Relaxed structures: ScSbO4

Biaxial strain was applied to ScSbO4 in the (010) plane. Positive strain is tensile. Indices refer to the conventional cell of the ordered crystal (Cmmm). The atoms and the rest of the lattice relaxed, so that the only stress is the imposed one.

ScSbO4 (Cmmm), -1% biaxial strain in the (010) plane, relaxed in r2SCAN (VASP):
{"group": "Cmmm", "cell": {"a": 6.545, "b": 6.913, "c": 3.107}, "sites": [["O", "4h", 0.2048, 0, 0.5], ["O", "4i", 0, 0.3129, 0], ["Sb", "2c", 0, 0.5, 0.5], ["Sc", "2a", 0, 0, 0]]}

ScSbO4 (Cmmm), -1% biaxial strain in the (010) plane, relaxed in PBEsol (Quantum ESPRESSO):
{"group": "Cmmm", "cell": {"a": 6.535, "b": 6.913, "c": 3.112}, "sites": [["O", "4h", 0.2023, 0, 0.5], ["O", "4i", 0, 0.3109, 0], ["Sb", "2c", 0, 0.5, 0.5], ["Sc", "2a", 0, 0, 0]]}

ScSbO4 (Cmmm), -1% biaxial strain in the (010) plane, relaxed in WC (GPAW):
{"group": "Cmmm", "cell": {"a": 6.519, "b": 6.891, "c": 3.101}, "sites": [["O", "4h", 0.2035, 0, 0.5], ["O", "4i", 0, 0.3116, 0], ["Sb", "2c", 0, 0.5, 0.5], ["Sc", "2a", 0, 0, 0]]}

ScSbO4 (Cmmm), -2% biaxial strain in the (010) plane, relaxed in r2SCAN (VASP):
{"group": "Cmmm", "cell": {"a": 6.479, "b": 6.94, "c": 3.075}, "sites": [["O", "4h", 0.2042, 0, 0.5], ["O", "4i", 0, 0.3126, 0], ["Sb", "2c", 0, 0.5, 0.5], ["Sc", "2a", 0, 0, 0]]}

ScSbO4 (Cmmm), -2% biaxial strain in the (010) plane, relaxed in PBEsol (Quantum ESPRESSO):
{"group": "Cmmm", "cell": {"a": 6.469, "b": 6.94, "c": 3.081}, "sites": [["O", "4h", 0.2018, 0, 0.5], ["O", "4i", 0, 0.3106, 0], ["Sb", "2c", 0, 0.5, 0.5], ["Sc", "2a", 0, 0, 0]]}

ScSbO4 (Cmmm), -2% biaxial strain in the (010) plane, relaxed in WC (GPAW):
{"group": "Cmmm", "cell": {"a": 6.453, "b": 6.917, "c": 3.07}, "sites": [["O", "4h", 0.2031, 0, 0.5], ["O", "4i", 0, 0.3112, 0], ["Sb", "2c", 0, 0.5, 0.5], ["Sc", "2a", 0, 0, 0]]}

ScSbO4 (Cmmm), -3% biaxial strain in the (010) plane, relaxed in r2SCAN (VASP):
{"group": "Cmmm", "cell": {"a": 6.413, "b": 6.967, "c": 3.044}, "sites": [["O", "4h", 0.2037, 0, 0.5], ["O", "4i", 0, 0.3122, 0], ["Sb", "2c", 0, 0.5, 0.5], ["Sc", "2a", 0, 0, 0]]}

ScSbO4 (Cmmm), -3% biaxial strain in the (010) plane, relaxed in PBEsol (Quantum ESPRESSO):
{"group": "Cmmm", "cell": {"a": 6.403, "b": 6.967, "c": 3.049}, "sites": [["O", "4h", 0.2014, 0, 0.5], ["O", "4i", 0, 0.3102, 0], ["Sb", "2c", 0, 0.5, 0.5], ["Sc", "2a", 0, 0, 0]]}

ScSbO4 (Cmmm), -3% biaxial strain in the (010) plane, relaxed in WC (GPAW):
{"group": "Cmmm", "cell": {"a": 6.387, "b": 6.944, "c": 3.038}, "sites": [["O", "4h", 0.2027, 0, 0.5], ["O", "4i", 0, 0.3109, 0], ["Sb", "2c", 0, 0.5, 0.5], ["Sc", "2a", 0, 0, 0]]}

ScSbO4 (Cmmm), -3% biaxial strain in the (010) plane, other dimensions held, relaxed in r2SCAN (VASP):
{"group": "Cmmm", "cell": {"a": 6.413, "b": 6.887, "c": 3.044}, "sites": [["O", "4h", 0.204, 0, 0.5], ["O", "4i", 0, 0.3113, 0], ["Sb", "2c", 0, 0.5, 0.5], ["Sc", "2a", 0, 0, 0]]}

ScSbO4 (Cmmm), -3% biaxial strain in the (010) plane, other dimensions held, relaxed in PBEsol (Quantum ESPRESSO):
{"group": "Cmmm", "cell": {"a": 6.403, "b": 6.886, "c": 3.049}, "sites": [["O", "4h", 0.2017, 0, 0.5], ["O", "4i", 0, 0.3094, 0], ["Sb", "2c", 0, 0.5, 0.5], ["Sc", "2a", 0, 0, 0]]}

ScSbO4 (Cmmm), -3% biaxial strain in the (010) plane, other dimensions held, relaxed in WC (GPAW):
{"group": "Cmmm", "cell": {"a": 6.387, "b": 6.866, "c": 3.038}, "sites": [["O", "4h", 0.203, 0, 0.5], ["O", "4i", 0, 0.3101, 0], ["Sb", "2c", 0, 0.5, 0.5], ["Sc", "2a", 0, 0, 0]]}
